Relaxed structures: Pm-3m HfIr3(111) on P63/mmc BaAgSb(0001)

3 cells of HfIr3(111) on 4 of BaAgSb(0001), with [11-2] along [11-20]; the film is strained by +0.7% and +0.7% in the plane and −0.1% along its normal. The learned potential PET-MAD placed the film on the substrate, for up to three pairs of terminations. DFT then relaxed up to 6 Å on each side of the interface, with the rest of the substrate held and the rest of the film rigid, and the same atoms of each slab alone.

The interface (20 Ag, 20 Ba, 18 Hf, 54 Ir and 20 Sb atoms), relaxed in r2SCAN+rVV10:
132
Lattice="-9.6881 0 0 4.8441 -8.3902 0 0 0 50.4" pbc="T T F"
Ba 2.304 -4.26 6.991
Ba -0.118 -0.065 6.991
Ag -2.358 -6.955 8.818
Sb -4.843 -5.591 8.778
Ag -4.78 -2.76 8.818
Sb -7.264 -1.396 8.778
Sb 0.01 -5.586 9.017
Sb -2.412 -1.391 9.017
Ag 2.377 -7.018 9.058
Ag -0.045 -2.823 9.058
Ba -4.822 -8.376 11.238
Ba -7.244 -4.181 11.238
Ba -2.451 -4.209 11.184
Ba -4.873 -0.013 11.184
Sb -2.422 -6.992 13.525
Sb 2.422 -6.992 13.525
Ag -4.844 -5.593 13.525
Ag 0 -5.593 13.525
Sb -4.844 -2.797 13.525
Sb 0 -2.797 13.525
Ag -7.266 -1.398 13.525
Ag -2.422 -1.398 13.525
Ba -2.422 -4.195 15.827
Ba 2.422 -4.195 15.827
Ba -4.844 0 15.827
Ba 0 0 15.827
Ag -2.422 -6.992 18.129
Ag 2.422 -6.992 18.129
Sb -4.844 -5.593 18.129
Sb 0 -5.593 18.129
Ag -4.844 -2.797 18.129
Ag 0 -2.797 18.129
Sb -7.266 -1.398 18.129
Sb -2.422 -1.398 18.129
Ba -2.422 -4.195 20.431
Ba 2.422 -4.195 20.431
Ba -4.844 0 20.431
Ba 0 0 20.431
Sb -2.422 -6.992 22.733
Sb 2.422 -6.992 22.733
Ag -4.844 -5.593 22.733
Ag 0 -5.593 22.733
Sb -4.844 -2.797 22.733
Sb 0 -2.797 22.733
Ag -7.266 -1.398 22.733
Ag -2.422 -1.398 22.733
Ba 0.014 -8.375 25.035
Ba -4.834 -8.388 25.087
Ba -2.391 -4.217 25.051
Ba 2.39 -4.222 25.106
Ag -4.889 -2.827 27.217
Sb -2.374 -1.393 27.243
Sb -4.842 -5.611 27.311
Sb -7.256 -1.416 27.276
Ag -2.474 -7.01 27.37
Sb 0.003 -5.603 27.424
Ag 2.433 -6.945 27.452
Ag 0.029 -2.768 27.466
Ba -4.802 -0.176 29.388
Ba -2.541 -4.085 29.493
Ir -3.558 -7.836 32.225
Ir 3.699 -6.463 32.224
Ir -3.617 -5.133 32.249
Ir 1.251 -5.067 32.22
Hf -5.997 -3.666 32.193
Ir -1.094 -3.644 32.245
Ir 1.256 -2.287 32.226
Ir -3.603 -2.227 32.211
Hf -1.15 -0.867 32.19
Ir 1.274 -7.858 32.257
Hf -1.157 -6.432 32.287
Ir -6.025 -0.883 32.263
Ir 2.9 -7.873 34.421
Ir -1.969 -7.847 34.446
Ir 0.447 -6.452 34.448
Ir -1.965 -5.062 34.445
Ir 2.886 -5.056 34.419
Ir -4.406 -3.659 34.415
Ir -6.803 -2.293 34.427
Ir -1.959 -2.251 34.422
Ir 0.438 -0.87 34.417
Hf -4.391 -6.469 34.46
Hf 0.463 -3.666 34.451
Hf -4.387 -0.865 34.451
Ir -0.356 -7.862 36.694
Ir 4.491 -7.867 36.694
Ir -2.775 -6.461 36.701
Hf 2.072 -6.463 36.705
Ir -5.201 -5.06 36.692
Ir -0.358 -5.064 36.703
Hf -2.78 -3.66 36.704
Ir 2.071 -3.67 36.691
Ir -5.2 -2.27 36.695
Ir -0.356 -2.267 36.693
Hf -7.623 -0.873 36.704
Ir -2.775 -0.868 36.691
Ir -3.585 -7.865 38.961
Ir 1.259 -7.865 38.961
Hf -1.163 -6.466 38.961
Ir 3.681 -6.466 38.961
Ir -3.585 -5.068 38.961
Ir 1.259 -5.068 38.961
Hf -6.007 -3.67 38.961
Ir -1.163 -3.67 38.961
Ir -3.585 -2.271 38.961
Ir 1.259 -2.271 38.961
Ir -6.007 -0.873 38.961
Hf -1.163 -0.873 38.961
Ir -1.974 -7.869 41.228
Ir 2.873 -7.863 41.227
Hf -4.396 -6.462 41.244
Ir 0.458 -6.465 41.227
Ir -1.971 -5.066 41.227
Ir 2.87 -5.072 41.228
Ir -4.386 -3.668 41.227
Hf 0.448 -3.665 41.244
Ir -6.815 -2.27 41.227
Ir -1.974 -2.275 41.228
Hf -4.396 -0.869 41.244
Ir 0.458 -0.872 41.227
Ir -0.36 -7.866 43.435
Ir 4.493 -7.865 43.436
Ir -2.781 -6.473 43.437
Hf 2.067 -6.473 43.407
Ir -5.204 -5.069 43.435
Ir -0.351 -5.068 43.436
Hf -2.777 -3.677 43.407
Ir 2.063 -3.676 43.437
Ir -5.195 -2.271 43.436
Ir -0.36 -2.272 43.435
Hf -7.622 -0.88 43.407
Ir -2.781 -0.879 43.437

The strained slab of Pm-3m HfIr3(111) alone (18 Hf and 54 Ir atoms), relaxed in r2SCAN+rVV10:
72
Lattice="-9.6881 0 0 4.8441 -8.3902 0 0 0 25.6" pbc="T T F"
Ir 1.253 -7.878 7.225
Ir -3.58 -7.843 7.22
Ir 3.699 -6.452 7.22
Hf -1.151 -6.45 7.186
Ir -3.591 -5.081 7.225
Ir 1.264 -5.047 7.22
Hf -5.996 -3.653 7.186
Ir -1.146 -3.656 7.22
Ir 1.253 -2.284 7.225
Ir -3.58 -2.25 7.22
Ir -5.99 -0.859 7.22
Hf -1.151 -0.856 7.186
Ir 2.893 -7.875 9.397
Ir -1.956 -7.842 9.399
Hf -4.386 -6.458 9.424
Ir 0.435 -6.456 9.398
Ir -1.951 -5.079 9.397
Ir 2.888 -5.046 9.399
Ir -4.409 -3.659 9.398
Hf 0.458 -3.661 9.424
Ir -6.795 -2.282 9.397
Ir -1.956 -2.249 9.399
Hf -4.386 -0.864 9.424
Ir 0.435 -0.863 9.398
Ir -0.356 -7.857 11.667
Ir 4.49 -7.863 11.672
Ir -2.769 -6.463 11.667
Hf 2.07 -6.463 11.675
Ir -5.2 -5.06 11.667
Ir -0.354 -5.067 11.672
Hf -2.774 -3.666 11.675
Ir 2.075 -3.667 11.667
Ir -5.198 -2.27 11.672
Ir -0.356 -2.263 11.667
Hf -7.619 -0.87 11.675
Ir -2.769 -0.87 11.667
Ir -3.583 -7.863 13.933
Ir 1.261 -7.863 13.933
Hf -1.161 -6.464 13.933
Ir 3.683 -6.464 13.933
Ir -3.583 -5.066 13.933
Ir 1.261 -5.066 13.933
Hf -6.005 -3.668 13.933
Ir -1.161 -3.668 13.933
Ir -3.583 -2.269 13.933
Ir 1.261 -2.269 13.933
Ir -6.005 -0.871 13.933
Hf -1.161 -0.871 13.933
Ir -1.972 -7.867 16.2
Ir 2.875 -7.861 16.199
Hf -4.394 -6.46 16.216
Ir 0.46 -6.463 16.199
Ir -1.969 -5.064 16.199
Ir 2.872 -5.07 16.2
Ir -4.384 -3.666 16.199
Hf 0.45 -3.663 16.216
Ir -6.813 -2.268 16.199
Ir -1.972 -2.273 16.2
Hf -4.394 -0.867 16.216
Ir 0.46 -0.869 16.199
Ir -0.358 -7.863 18.407
Ir 4.495 -7.862 18.408
Ir -2.779 -6.471 18.409
Hf 2.069 -6.471 18.379
Ir -5.202 -5.067 18.407
Ir -0.349 -5.066 18.408
Hf -2.775 -3.674 18.379
Ir 2.065 -3.674 18.409
Ir -5.193 -2.269 18.408
Ir -0.358 -2.27 18.407
Hf -7.619 -0.878 18.379
Ir -2.779 -0.877 18.409
